Relaxed structures from a DFT study of the reaction C2H4(g) → C2H4* (addition to dangling bonds; one C atom bonds to each site) at two neighbouring rebonded atoms at a step's foot (bare Si and bare Si) on clean Si(001)-2×1 with rebonded SB steps

They can include metastable forms and reference structures, such as a clean host or a free molecule. Learned potentials proposed many of the starting structures, and made any amorphous part.

A slab (C2H68Si204), relaxed in r2SCAN+rVV10 with the first 128 atoms held:
274
Lattice="15.3748 0 0 0 30.7495 0 0 0 25" pbc="T T F"
H 1.922 0.789 6
H 5.766 0.789 6
H 9.609 0.789 6
H 13.453 0.789 6
H 1.922 3.055 6
H 5.766 3.055 6
H 9.609 3.055 6
H 13.453 3.055 6
H 1.922 4.633 6
H 5.766 4.633 6
H 9.609 4.633 6
H 13.453 4.633 6
H 1.922 6.899 6
H 5.766 6.899 6
H 9.609 6.899 6
H 13.453 6.899 6
H 1.922 8.476 6
H 5.766 8.476 6
H 9.609 8.476 6
H 13.453 8.476 6
H 1.922 10.742 6
H 5.766 10.742 6
H 9.609 10.742 6
H 13.453 10.742 6
H 1.922 12.32 6
H 5.766 12.32 6
H 9.609 12.32 6
H 13.453 12.32 6
H 1.922 14.586 6
H 5.766 14.586 6
H 9.609 14.586 6
H 13.453 14.586 6
H 1.922 16.164 6
H 5.766 16.164 6
H 9.609 16.164 6
H 13.453 16.164 6
H 1.922 18.43 6
H 5.766 18.43 6
H 9.609 18.43 6
H 13.453 18.43 6
H 1.922 20.007 6
H 5.766 20.007 6
H 9.609 20.007 6
H 13.453 20.007 6
H 1.922 22.273 6
H 5.766 22.273 6
H 9.609 22.273 6
H 13.453 22.273 6
H 1.922 23.851 6
H 5.766 23.851 6
H 9.609 23.851 6
H 13.453 23.851 6
H 1.922 26.117 6
H 5.766 26.117 6
H 9.609 26.117 6
H 13.453 26.117 6
H 1.922 27.695 6
H 5.766 27.695 6
H 9.609 27.695 6
H 13.453 27.695 6
H 1.922 29.961 6
H 5.766 29.961 6
H 9.609 29.961 6
H 13.453 29.961 6
Si 1.922 1.922 6.968
Si 5.766 1.922 6.968
Si 9.609 1.922 6.968
Si 13.453 1.922 6.968
Si 1.922 5.766 6.968
Si 5.766 5.766 6.968
Si 9.609 5.766 6.968
Si 13.453 5.766 6.968
Si 1.922 9.609 6.968
Si 5.766 9.609 6.968
Si 9.609 9.609 6.968
Si 13.453 9.609 6.968
Si 1.922 13.453 6.968
Si 5.766 13.453 6.968
Si 9.609 13.453 6.968
Si 13.453 13.453 6.968
Si 1.922 17.297 6.968
Si 5.766 17.297 6.968
Si 9.609 17.297 6.968
Si 13.453 17.297 6.968
Si 1.922 21.14 6.968
Si 5.766 21.14 6.968
Si 9.609 21.14 6.968
Si 13.453 21.14 6.968
Si 1.922 24.984 6.968
Si 5.766 24.984 6.968
Si 9.609 24.984 6.968
Si 13.453 24.984 6.968
Si 1.922 28.828 6.968
Si 5.766 28.828 6.968
Si 9.609 28.828 6.968
Si 13.453 28.828 6.968
Si 0 1.922 8.327
Si 3.844 1.922 8.327
Si 7.687 1.922 8.327
Si 11.531 1.922 8.327
Si 0 5.766 8.327
Si 3.844 5.766 8.327
Si 7.687 5.766 8.327
Si 11.531 5.766 8.327
Si 0 9.609 8.327
Si 3.844 9.609 8.327
Si 7.687 9.609 8.327
Si 11.531 9.609 8.327
Si 0 13.453 8.327
Si 3.844 13.453 8.327
Si 7.687 13.453 8.327
Si 11.531 13.453 8.327
Si 0 17.297 8.327
Si 3.844 17.297 8.327
Si 7.687 17.297 8.327
Si 11.531 17.297 8.327
Si 0 21.14 8.327
Si 3.844 21.14 8.327
Si 7.687 21.14 8.327
Si 11.531 21.14 8.327
Si 0 24.984 8.327
Si 3.844 24.984 8.327
Si 7.687 24.984 8.327
Si 11.531 24.984 8.327
Si 0 28.828 8.327
Si 3.844 28.828 8.327
Si 7.687 28.828 8.327
Si 11.531 28.828 8.327
Si -0.001 3.834 9.617
Si 7.687 3.834 9.616
Si 3.842 3.854 9.614
Si 11.53 3.854 9.615
Si 0.01 11.53 9.622
Si 3.885 11.517 9.614
Si 7.695 11.529 9.611
Si 11.575 11.516 9.617
Si 0.012 26.907 9.618
Si 3.89 26.923 9.619
Si 7.7 26.908 9.617
Si 11.578 26.922 9.618
Si 3.854 15.375 9.674
Si 7.653 15.373 9.67
Si 11.541 15.375 9.674
Si 15.34 15.373 9.673
Si 3.874 19.218 9.716
Si 7.656 19.218 9.71
Si 11.56 19.218 9.717
Si 15.342 19.218 9.712
Si 3.853 23.06 9.674
Si 7.654 23.063 9.671
Si 11.54 23.06 9.675
Si 15.34 23.062 9.673
Si 3.842 7.712 9.784
Si 7.686 7.705 9.796
Si 11.528 7.712 9.784
Si 15.373 7.705 9.795
Si 3.84 30.736 9.793
Si 7.685 30.724 9.783
Si 11.527 30.736 9.793
Si 15.372 30.724 9.784
Si 1.922 3.845 10.94
Si 5.764 3.844 10.938
Si 9.608 3.843 10.939
Si 13.45 3.844 10.94
Si 1.953 11.49 10.89
Si 9.636 11.478 10.87
Si 1.953 26.945 10.886
Si 9.641 26.944 10.885
Si 5.793 11.566 10.951
Si 13.485 11.566 10.972
Si 9.594 15.349 10.962
Si 1.907 15.353 10.964
Si 1.916 19.215 11.011
Si 9.603 19.212 11.012
Si 1.907 23.078 10.965
Si 9.594 23.077 10.965
Si 5.803 26.867 10.97
Si 13.489 26.864 10.971
Si 5.75 15.4 11.077
Si 13.435 15.405 11.082
Si 5.749 23.026 11.078
Si 13.435 23.024 11.082
Si 1.924 7.738 11.229
Si 9.608 7.74 11.234
Si 5.761 7.756 11.232
Si 13.445 7.752 11.228
Si 5.769 19.214 11.184
Si 13.454 19.214 11.188
Si 1.911 30.701 11.229
Si 5.768 30.686 11.226
Si 9.598 30.7 11.228
Si 13.455 30.686 11.227
Si 1.926 13.385 12.209
Si 9.605 13.371 12.187
Si 1.928 25.049 12.203
Si 9.612 25.048 12.202
Si 1.903 17.263 12.313
Si 9.585 17.258 12.315
Si 1.903 21.167 12.314
Si 9.587 21.165 12.312
Si 5.746 13.438 12.351
Si 13.414 13.446 12.363
Si 5.734 24.984 12.356
Si 13.42 24.982 12.36
Si 1.814 2.01 12.457
Si 5.865 2.002 12.454
Si 9.501 2.008 12.458
Si 13.552 2.002 12.455
Si 2.03 5.68 12.457
Si 5.656 5.687 12.454
Si 9.718 5.679 12.456
Si 13.342 5.687 12.454
Si 2.018 9.792 12.543
Si 5.645 9.844 12.519
Si 9.726 9.818 12.508
Si 2 28.643 12.538
Si 9.685 28.641 12.537
Si 13.343 9.81 12.556
Si 5.779 17.246 12.554
Si 13.458 17.249 12.564
Si 5.777 21.179 12.554
Si 13.46 21.177 12.563
Si 5.661 28.625 12.553
Si 13.348 28.623 12.552
Si 3.841 2.902 13.194
Si 11.528 2.902 13.195
Si 7.685 4.787 13.182
Si 15.372 4.794 13.186
Si 7.68 27.73 13.348
Si 15.369 27.731 13.348
Si -0.001 10.689 13.351
Si 7.693 10.665 13.571
Si 3.813 12.909 13.608
Si 11.477 12.907 13.606
Si 0.032 13.148 13.572
Si 7.735 13.151 13.573
Si 0.038 25.276 13.571
Si 7.724 25.275 13.571
Si 3.803 25.504 13.613
Si 11.486 25.5 13.615
Si 0.107 17.093 13.836
Si 3.749 17.11 13.792
Si 7.79 17.087 13.841
Si 11.424 17.108 13.803
Si 0.108 21.328 13.838
Si 3.748 21.307 13.796
Si 7.791 21.333 13.835
Si 11.426 21.305 13.802
Si 7.681 2.562 13.898
Si 15.369 2.567 13.896
Si 3.845 5.132 13.908
Si 11.531 5.133 13.909
Si 3.82 10.418 14.003
Si 11.511 10.418 14.007
Si 3.814 27.996 13.987
Si 11.499 27.991 13.983
Si 2.885 14.923 14.395
Si 10.536 14.922 14.405
Si 2.882 23.488 14.406
Si 10.549 23.487 14.403
Si 2.925 19.207 14.541
Si 10.584 19.207 14.537
Si 0.703 19.21 14.799
Si 8.362 19.212 14.804
Si 0.662 15.011 15.018
Si 8.32 15.011 15.048
Si 0.658 23.411 15.017
Si 8.328 23.413 15.031
H 6.421 9.043 15.388
H 8.922 8.988 15.364
C 7.004 9.944 15.529
C 8.381 9.914 15.515
H 8.972 10.764 15.843
H 6.457 10.818 15.867
